Relaxed structures from a DFT study of one Ag atom on free-standing monolayer 1T-HfSe2 with two Se vacancies, one in each face and as close as they can be

They can include metastable forms and reference structures, such as a clean host or a free molecule. Learned potentials proposed many of the starting structures, and made any amorphous part.

A slab (HfSe2), relaxed in r2SCAN+rVV10:
3
Lattice="3.7548 0 0 -1.8774 3.2517 0 0 0 17" pbc="T T F"
Se 0 0 6.943
Hf 0 2.168 8.5
Se 1.877 1.084 10.057

A slab (Hf16Se30), relaxed in r2SCAN+rVV10:
46
Lattice="15.019 0 0 -7.5095 13.0068 0 0 0 17" pbc="T T F"
Se 4.832 2.796 6.832
Se 0.909 2.625 6.932
Se -0.953 5.948 6.889
Se 2.867 5.973 6.888
Se 10.306 5.956 6.933
Se -2.84 9.216 6.889
Se 0.957 9.23 6.889
Se -4.788 12.489 6.933
Se -0.908 12.511 6.888
Se 8.506 2.732 6.998
Se 12.218 2.678 6.957
Se 6.614 6.01 6.999
Se 4.735 9.308 7.041
Se 8.423 9.251 6.958
Se 2.915 12.462 7.042
Hf 3.027 1.753 8.242
Hf 0.958 4.9 8.411
Hf -0.934 8.137 8.404
Hf -2.792 11.396 8.412
Hf 6.649 1.649 8.533
Hf -0.992 1.754 8.5
Hf -2.834 4.943 8.499
Hf 4.748 4.942 8.534
Hf -4.651 8.09 8.499
Hf 2.785 8.09 8.465
Hf -6.492 11.279 8.502
Hf 0.884 11.382 8.465
Hf 10.326 1.637 8.587
Hf 8.468 4.895 8.594
Hf 6.575 8.133 8.588
Hf 4.506 11.277 8.76
Se 4.621 0.57 9.96
Se 2.8 3.725 9.959
Se -0.889 3.783 10.042
Se 0.919 7.023 10
Se -0.972 10.299 10
Se -4.683 10.354 10.043
Se 8.442 0.521 10.11
Se 12.322 0.543 10.067
Se 6.577 3.803 10.108
Se 10.374 3.817 10.109
Se -2.771 7.077 10.064
Se 4.667 7.059 10.11
Se 8.488 7.084 10.11
Se 6.626 10.409 10.069
Se 2.7 10.235 10.168

A slab (Hf16Se30), relaxed in r2SCAN+rVV10:
46
Lattice="15.019 0 0 -7.5095 13.0068 0 0 0 17" pbc="T T F"
Se 4.801 2.792 6.83
Se 12.04 2.826 6.82
Se 8.449 9.048 6.826
Se 8.423 2.723 6.941
Se 2.8 5.938 6.893
Se 10.25 5.941 6.856
Se -0.962 5.978 6.913
Se 6.551 5.966 6.943
Se -2.834 9.217 6.915
Se 0.913 9.218 6.897
Se -0.987 12.494 6.893
Se 4.675 9.275 6.985
Se 2.842 12.448 6.985
Se 0.839 2.548 7.115
Se -4.906 12.489 7.121
Hf 3.094 1.808 8.332
Hf 2.747 8.063 8.44
Hf 0.829 11.386 8.439
Hf 10.244 1.676 8.509
Hf 13.756 2.167 8.496
Hf 8.448 4.898 8.547
Hf 0.916 4.962 8.488
Hf 12.099 5.037 8.499
Hf 10.392 7.991 8.502
Hf -0.976 8.129 8.453
Hf 6.555 8.065 8.513
Hf 8.735 10.859 8.505
Hf -2.772 11.351 8.49
Hf 6.643 1.641 8.561
Hf 4.725 4.964 8.56
Hf 4.379 11.219 8.667
Se 12.378 0.537 9.878
Se 6.633 10.479 9.886
Se 4.63 0.579 10.015
Se 2.798 3.751 10.015
Se 8.459 0.533 10.106
Se 6.56 3.808 10.103
Se 10.305 3.81 10.084
Se 8.434 7.05 10.087
Se -2.779 7.087 10.145
Se 0.921 7.062 10.057
Se 4.672 7.089 10.108
Se -0.951 10.305 10.058
Se -0.977 3.979 10.175
Se -4.569 10.202 10.18
Se 2.671 10.235 10.17

A slab (AgHf16Se30, net moment 1 μB), relaxed in r2SCAN+rVV10:
47
Lattice="15.019 0 0 -7.5095 13.0068 0 0 0 17" pbc="T T F"
Se 10.279 5.937 6.841
Se 2.847 5.955 6.829
Se -0.929 12.499 6.827
Se 0.893 2.669 6.891
Se 4.75 2.744 6.85
Se 8.455 2.705 6.944
Se 12.165 2.732 6.876
Se -0.956 5.962 6.855
Se 6.568 5.972 6.945
Se -2.826 9.2 6.852
Se 0.946 9.219 6.861
Se 8.447 9.172 6.872
Se -4.751 12.449 6.885
Se 4.703 9.28 6.987
Se 2.877 12.443 6.987
Hf 2.913 1.682 8.313
Hf 0.961 4.939 8.388
Hf 12.142 4.972 8.433
Hf 10.374 8.033 8.431
Hf -0.951 8.124 8.377
Hf 2.761 8.055 8.429
Hf -2.753 11.372 8.383
Hf 0.845 11.375 8.428
Hf 6.588 1.63 8.506
Hf 10.291 1.643 8.502
Hf -1.03 1.994 8.493
Hf 4.703 4.894 8.507
Hf 8.445 4.878 8.54
Hf 6.566 8.095 8.5
Hf -6.3 11.124 8.486
Hf 4.387 11.207 8.701
Se 12.382 0.514 9.901
Se 6.635 10.472 9.897
Ag 0.869 0.504 10.038
Se 4.621 0.533 9.972
Se 2.771 3.738 9.973
Se 10.339 3.801 10.048
Se 0.908 7.032 9.988
Se -2.788 7.065 10.039
Se 8.46 7.059 10.047
Se -0.968 10.281 9.986
Se 8.446 0.526 10.059
Se 6.556 3.788 10.078
Se -0.925 3.904 10.084
Se 4.677 7.055 10.058
Se -4.594 10.259 10.079
Se 2.657 10.207 10.173

A slab (Hf16Se30), relaxed in r2SCAN+rVV10:
46
Lattice="15.019 0 0 -7.5095 13.0068 0 0 0 17" pbc="T T F"
Se 4.876 2.802 6.808
Se 12.181 2.719 6.899
Se -0.928 5.947 6.901
Se 2.866 5.949 6.875
Se 10.323 5.946 6.898
Se -2.812 9.208 6.902
Se 0.958 9.21 6.895
Se 8.456 9.168 6.901
Se -0.913 12.493 6.875
Se 0.924 2.578 7.004
Se 8.513 2.722 6.975
Se 6.626 5.991 6.975
Se 4.721 9.275 7.025
Se 2.896 12.436 7.024
Se -4.803 12.497 7.005
Hf 3.119 1.786 8.253
Hf 0.975 4.905 8.436
Hf -0.931 8.12 8.421
Hf -2.763 11.378 8.437
Hf 6.687 1.634 8.538
Hf -1.076 1.912 8.497
Hf -2.842 4.963 8.498
Hf 4.772 4.952 8.539
Hf -4.621 8.043 8.499
Hf 2.782 8.053 8.458
Hf -6.38 11.097 8.498
Hf 0.867 11.369 8.458
Hf 10.321 1.628 8.556
Hf 8.488 4.886 8.578
Hf 6.582 8.103 8.558
Hf 4.432 11.216 8.738
Se 12.363 0.507 9.983
Se 4.657 0.572 9.97
Se 2.836 3.727 9.969
Se 0.929 7.014 10.021
Se -0.958 10.283 10.021
Se 6.632 10.432 9.985
Se 8.47 0.514 10.114
Se -0.898 3.836 10.1
Se 6.596 3.794 10.105
Se 10.369 3.794 10.095
Se -2.766 7.06 10.094
Se 4.691 7.057 10.115
Se 8.483 7.061 10.096
Se -4.624 10.289 10.101
Se 2.68 10.205 10.192
